Relaxed structures from a DFT study of SiH(NMe2)3 adsorbed on bare β-Ga2O3(010)

They can include metastable forms and reference structures, such as a clean host or a free molecule. Learned potentials proposed many of the starting structures, and made any amorphous part.

A slab (C6Ga48H19N3O72Si), relaxed in r2SCAN+rVV10 with the first 40 atoms held:
149
Lattice="11.595 0 0 -2.9132 11.8541 0 0 0 29" pbc="T T F"
O 1.456 0.069 5.014
O 7.253 0.069 5.014
O 1.499 3.641 5.036
O 7.296 3.641 5.036
O 4.134 3.983 5
O 9.931 3.983 5
O -1.263 7.878 5.001
O 4.535 7.878 5.001
O 1.372 8.219 5.035
O 7.17 8.219 5.035
O 1.415 11.791 5.014
O 7.213 11.791 5.014
Ga 1.415 1.8 5.404
Ga 7.213 1.8 5.404
Ga -0.049 4.481 5.366
Ga 5.748 4.481 5.366
Ga 2.92 7.38 5.366
Ga 8.718 7.38 5.366
Ga 1.456 10.06 5.404
Ga 7.253 10.06 5.404
Ga 4.34 0.983 6.488
Ga 10.137 0.983 6.488
Ga 3.006 4.064 6.47
Ga 8.803 4.064 6.47
Ga -0.135 7.796 6.471
Ga 5.663 7.796 6.471
Ga -1.469 10.877 6.488
Ga 4.329 10.877 6.488
O 0.099 5.854 6.574
O 5.896 5.854 6.574
O 2.772 6.006 6.574
O 8.57 6.006 6.574
O 0.068 2.008 6.723
O 5.866 2.008 6.723
O 2.818 2.07 6.684
O 8.616 2.07 6.684
O 0.053 9.79 6.684
O 5.85 9.79 6.684
O 2.803 9.852 6.723
O 8.6 9.852 6.723
O 4.189 4.059 8.049
O 9.999 4.073 8.044
O 4.481 7.791 8.041
O 1.492 -0.001 8.085
O 4.297 0.032 8.124
O 10.085 0.004 8.08
O 1.561 3.874 8.119
O 7.354 3.866 8.144
O -1.325 7.78 8.059
O 1.302 7.982 8.118
O 7.11 7.982 8.117
O 4.367 11.846 8.117
Ga 1.328 1.902 8.241
Ga 0.021 4.93 8.194
Ga 5.803 4.91 8.185
Ga 8.653 6.928 8.198
Ga 2.861 6.952 8.187
Ga 1.539 9.972 8.24
Ga 7.341 9.954 8.244
Ga 7.101 1.891 8.274
Ga 3 4.02 9.53
Ga 8.83 4.01 9.52
Ga -0.135 7.84 9.541
Ga 5.663 7.844 9.528
Ga 10.111 1.019 9.579
Ga -1.452 10.84 9.592
Ga 4.308 1.004 9.685
O 0.142 1.856 9.736
O 2.759 2.046 9.674
O 8.565 2.078 9.662
O 0.003 5.927 9.715
O 2.798 5.92 9.679
O 5.861 5.938 9.675
O 8.624 5.908 9.716
O 0.098 9.793 9.651
O 5.9 9.816 9.662
O 2.738 9.978 9.716
O 8.516 10.008 9.742
Ga 4.348 10.849 9.661
O 5.928 1.857 9.81
O 4.262 3.983 11.032
O 4.384 7.875 11
O 1.492 3.861 11.088
O 10.028 3.909 11.085
O -1.404 7.962 11.076
O 1.357 7.97 11.109
O 7.14 8.003 11.078
O 10.015 0.104 11.205
O 7.184 3.822 11.234
O -1.349 11.75 11.227
O 4.43 11.831 11.245
O 4.242 0.002 11.267
Ga 1.348 1.853 11.315
Ga -0.024 4.931 11.306
Ga 5.748 5.034 11.293
Ga 2.875 6.868 11.294
Ga 8.656 6.94 11.293
Ga 1.649 9.928 11.313
Ga 7.296 10.007 11.325
Ga 7.077 1.856 11.391
Ga 2.922 4.097 12.337
Ga 5.692 7.803 12.341
Ga 10.179 1.512 12.357
Ga 8.66 4.166 12.377
Ga -0.048 7.698 12.382
Ga -1.517 10.308 12.363
O 2.859 2.265 12.637
O 8.601 2.307 12.73
O 5.814 9.611 12.667
Ga 4.328 10.711 12.722
Ga 4.201 1.033 12.773
O 0.197 1.966 12.787
O 2.854 5.822 12.777
O 8.663 5.896 12.767
O -0.025 5.972 12.785
O 5.772 6.078 12.775
O 0.034 9.515 12.798
O 2.754 9.883 12.762
O 8.448 9.918 12.792
O 5.986 1.53 13.073
H 6.289 3.721 13.609
H 8.913 1.184 14.533
H 6.613 11.335 14.507
N 4.497 11.538 14.514
C 6.659 3.883 14.614
H 7.662 4.346 14.574
H 1.402 10.377 14.57
N 4.282 0.63 14.68
Si 6.155 1.092 14.831
C 8.768 0.17 14.896
H 3.828 2.661 15.142
H 6.019 4.643 15.078
H 3.356 9.821 15.063
H -0.086 11.066 15.242
C 1.003 11.157 15.213
H 2.476 1.532 15.329
H 5.111 9.667 15.272
N 6.662 2.651 15.36
C 4.257 10.34 15.378
C 3.55 1.658 15.465
H 8.849 0.196 15.986
H 1.388 11.062 16.233
H 6.061 0.587 16.263
H 4.164 10.649 16.42
H 3.813 1.548 16.521
C 7.09 2.895 16.726
H 8.119 3.279 16.745
H 6.453 3.648 17.209
H 7.05 1.982 17.315

A slab (C6Ga48H19N3O72Si), relaxed in r2SCAN+rVV10 with the first 40 atoms held:
149
Lattice="11.595 0 0 -2.9132 11.8541 0 0 0 29" pbc="T T F"
O 1.456 0.069 5.014
O 7.253 0.069 5.014
O 1.499 3.641 5.036
O 7.296 3.641 5.036
O 4.134 3.983 5
O 9.931 3.983 5
O -1.263 7.878 5.001
O 4.535 7.878 5.001
O 1.372 8.219 5.035
O 7.17 8.219 5.035
O 1.415 11.791 5.014
O 7.213 11.791 5.014
Ga 1.415 1.8 5.404
Ga 7.213 1.8 5.404
Ga -0.049 4.481 5.366
Ga 5.748 4.481 5.366
Ga 2.92 7.38 5.366
Ga 8.718 7.38 5.366
Ga 1.456 10.06 5.404
Ga 7.253 10.06 5.404
Ga 4.34 0.983 6.488
Ga 10.137 0.983 6.488
Ga 3.006 4.064 6.47
Ga 8.803 4.064 6.47
Ga -0.135 7.796 6.471
Ga 5.663 7.796 6.471
Ga -1.469 10.877 6.488
Ga 4.329 10.877 6.488
O 0.099 5.854 6.574
O 5.896 5.854 6.574
O 2.772 6.006 6.574
O 8.57 6.006 6.574
O 0.068 2.008 6.723
O 5.866 2.008 6.723
O 2.818 2.07 6.684
O 8.616 2.07 6.684
O 0.053 9.79 6.684
O 5.85 9.79 6.684
O 2.803 9.852 6.723
O 8.6 9.852 6.723
O 4.191 4.062 8.049
O 4.485 7.788 8.045
O 1.495 0.001 8.084
O 4.298 0.027 8.123
O 10.084 0.011 8.09
O 1.563 3.873 8.124
O 7.363 3.873 8.139
O 9.997 4.075 8.052
O -1.322 7.78 8.06
O 1.304 7.979 8.118
O 7.114 7.981 8.118
O 4.371 11.851 8.101
Ga 1.329 1.904 8.243
Ga 0.022 4.93 8.195
Ga 5.806 4.912 8.187
Ga 2.864 6.949 8.189
Ga 8.657 6.929 8.2
Ga 1.535 9.967 8.241
Ga 7.344 9.956 8.246
Ga 7.107 1.897 8.252
Ga 3.012 4.018 9.537
Ga 8.826 4.026 9.532
Ga -0.134 7.841 9.543
Ga 5.672 7.839 9.53
Ga 10.115 1.016 9.601
O 0.098 9.788 9.649
Ga -1.444 10.842 9.591
Ga 4.352 10.828 9.62
Ga 4.317 1.002 9.68
O 0.148 1.851 9.742
O 2.767 2.045 9.678
O 8.564 2.078 9.673
O 0.021 5.932 9.715
O 2.814 5.919 9.685
O 5.871 5.935 9.682
O 8.638 5.924 9.725
O 5.908 9.806 9.654
O 2.739 9.97 9.713
O 8.523 10.011 9.741
O 5.923 1.887 9.766
O 4.281 3.98 11.042
O 4.399 7.889 11.007
O 1.507 3.857 11.094
O 10.05 3.915 11.079
O -1.386 7.957 11.093
O 1.384 7.977 11.121
O 7.157 8.009 11.098
O 10.023 0.097 11.227
O 7.242 3.841 11.206
O -1.333 11.751 11.225
O 4.433 11.838 11.17
O 4.259 0.004 11.27
Ga 1.353 1.851 11.319
Ga 7.113 1.875 11.3
Ga -0.006 4.936 11.306
Ga 5.777 5.025 11.304
Ga 2.897 6.868 11.3
Ga 8.671 6.934 11.317
Ga 1.673 9.932 11.331
Ga 7.332 10.005 11.335
Ga 2.937 4.096 12.344
Ga 10.193 1.476 12.417
Ga 8.706 4.144 12.389
Ga -0.02 7.702 12.39
Ga 5.703 7.816 12.351
Ga -1.48 10.313 12.366
O 2.863 2.265 12.661
O 5.836 9.632 12.687
Ga 4.365 10.727 12.654
Ga 4.237 1.075 12.755
O 0.215 1.954 12.798
O 8.632 2.297 12.773
O 2.866 5.822 12.781
O 8.669 5.874 12.786
O -0.011 5.974 12.787
O 5.78 6.087 12.772
O 0.077 9.528 12.799
O 2.809 9.894 12.769
O 8.49 9.903 12.79
O 5.999 1.67 12.907
H 7.477 0.106 13.775
H 5.498 3.763 13.959
H 7.058 4.542 14.21
Si 6.419 1.13 14.565
H 1.798 10.445 14.576
N 4.525 0.699 14.668
C 6.286 3.922 14.692
H 5.175 10.465 15.002
H 0.218 11.036 15.12
H 4.003 2.705 15.18
N 6.806 2.675 15.204
C 1.297 11.198 15.18
H 2.687 1.533 15.32
C 3.756 1.687 15.471
H 8.692 3.546 15.511
H 5.878 4.548 15.496
N 6.952 0.14 15.929
C 4.655 10.687 15.935
C 7.959 2.925 16.049
H 3.932 9.878 16.12
H 1.601 11.118 16.224
H 8.445 1.995 16.331
H 3.995 1.56 16.529
H 5.415 10.635 16.725
H 7.681 3.472 16.958
C 6.565 0.503 17.284
H 6.078 1.476 17.305
H 2.971 11.615 17.728
H 7.445 0.554 17.939

A slab (C6Ga48H19N3O72Si), relaxed in r2SCAN+rVV10 with the first 40 atoms held:
149
Lattice="11.595 0 0 -2.9132 11.8541 0 0 0 29" pbc="T T F"
O 1.456 0.069 5.014
O 7.253 0.069 5.014
O 1.499 3.641 5.036
O 7.296 3.641 5.036
O 4.134 3.983 5
O 9.931 3.983 5
O -1.263 7.878 5.001
O 4.535 7.878 5.001
O 1.372 8.219 5.035
O 7.17 8.219 5.035
O 1.415 11.791 5.014
O 7.213 11.791 5.014
Ga 1.415 1.8 5.404
Ga 7.213 1.8 5.404
Ga -0.049 4.481 5.366
Ga 5.748 4.481 5.366
Ga 2.92 7.38 5.366
Ga 8.718 7.38 5.366
Ga 1.456 10.06 5.404
Ga 7.253 10.06 5.404
Ga 4.34 0.983 6.488
Ga 10.137 0.983 6.488
Ga 3.006 4.064 6.47
Ga 8.803 4.064 6.47
Ga -0.135 7.796 6.471
Ga 5.663 7.796 6.471
Ga -1.469 10.877 6.488
Ga 4.329 10.877 6.488
O 0.099 5.854 6.574
O 5.896 5.854 6.574
O 2.772 6.006 6.574
O 8.57 6.006 6.574
O 0.068 2.008 6.723
O 5.866 2.008 6.723
O 2.818 2.07 6.684
O 8.616 2.07 6.684
O 0.053 9.79 6.684
O 5.85 9.79 6.684
O 2.803 9.852 6.723
O 8.6 9.852 6.723
O -1.316 7.766 8.038
O 1.483 -0.001 8.116
O 4.285 0.037 8.114
O 10.089 0.057 8.117
O 1.581 3.868 8.147
O 7.361 3.874 8.12
O 9.97 4.039 8.084
O 4.172 4.085 8.087
O 4.515 7.77 8.051
O 1.306 7.969 8.077
O 7.144 7.979 8.129
O 4.37 11.85 8.1
Ga 1.34 1.901 8.213
Ga 7.134 1.893 8.202
Ga 0.006 4.876 8.171
Ga 5.804 4.911 8.194
Ga 8.677 6.903 8.21
Ga 2.876 6.954 8.178
Ga 1.522 9.974 8.229
Ga 7.331 9.989 8.248
Ga -0.109 7.816 9.503
Ga 5.741 7.831 9.523
O 5.877 1.958 9.635
Ga 8.758 3.998 9.571
Ga 3.027 4.087 9.607
O 0.092 9.817 9.602
O 5.926 9.856 9.648
Ga 4.341 10.817 9.62
Ga 4.329 0.978 9.684
Ga 10.143 1.026 9.659
O 0.167 1.944 9.737
O 2.807 2.081 9.713
O 8.544 2.061 9.692
O 0.015 5.856 9.688
O 5.862 5.883 9.724
O 8.664 5.882 9.733
O 2.823 5.986 9.716
O 2.73 9.966 9.684
O 8.477 10.098 9.747
Ga -1.449 10.833 9.668
O -1.373 7.878 10.951
O 1.292 8.004 10.962
O 4.508 7.976 10.966
O 7.158 7.991 11.042
Ga 1.498 1.827 11.147
Ga 6.937 1.896 11.181
O 1.566 3.872 11.226
O 7.36 3.865 11.184
O 4.152 4.076 11.233
Ga 2.908 7.161 11.212
O -1.382 11.811 11.237
O 4.444 11.849 11.208
O 4.316 0.015 11.264
O 10.108 3.734 11.254
Ga -0.017 4.93 11.281
Ga 8.684 6.971 11.291
Ga 1.529 9.957 11.288
O 10.146 0.379 11.405
Ga 5.784 4.949 11.353
Ga 7.437 9.994 11.377
Ga 10.217 1.954 12.349
Ga -0.086 7.77 12.307
Ga 5.764 7.768 12.344
Ga 2.842 4.576 12.478
Ga 4.37 10.547 12.54
O 5.856 2.136 12.599
Ga 8.66 4.236 12.562
O 0.079 9.566 12.648
O 2.846 9.68 12.568
O 8.675 9.698 12.644
O 0.008 6.022 12.716
O 5.923 9.609 12.703
O 5.821 6.041 12.803
O 8.705 5.977 12.793
O 2.888 6.319 12.786
Ga -1.439 10.678 12.809
Ga 4.562 0.921 12.889
O 2.84 1.724 12.923
O 0.398 2.172 12.909
O 8.91 2.629 13.376
Si 1.668 2.185 13.954
H -1.272 11.514 14.09
H 4.227 11.434 14.16
N 2.333 3.846 14.257
N 5.066 0.168 14.546
H 6.828 1.299 14.493
H 4.365 3.194 14.491
H 0.42 4.738 14.515
C 6.435 0.328 14.785
H 2.084 9.915 14.769
C 3.643 3.846 14.986
C 1.396 4.734 14.997
H 4.038 4.864 14.981
H 1.779 5.754 14.969
H 0.546 10.742 14.976
H 10.712 1.655 15.137
C 1.612 10.821 15.168
H 11.365 0.025 15.457
N 1.205 1.593 15.465
C -0.142 1.091 15.706
H 6.731 0.039 15.799
H 3.495 3.523 16.018
H 1.316 4.372 16.024
H 3.194 1.256 16.102
H 1.771 10.866 16.253
C 2.168 1.073 16.426
H -0.859 11.842 16.529
H 11.212 1.221 16.765
H 2.016 1.529 17.411
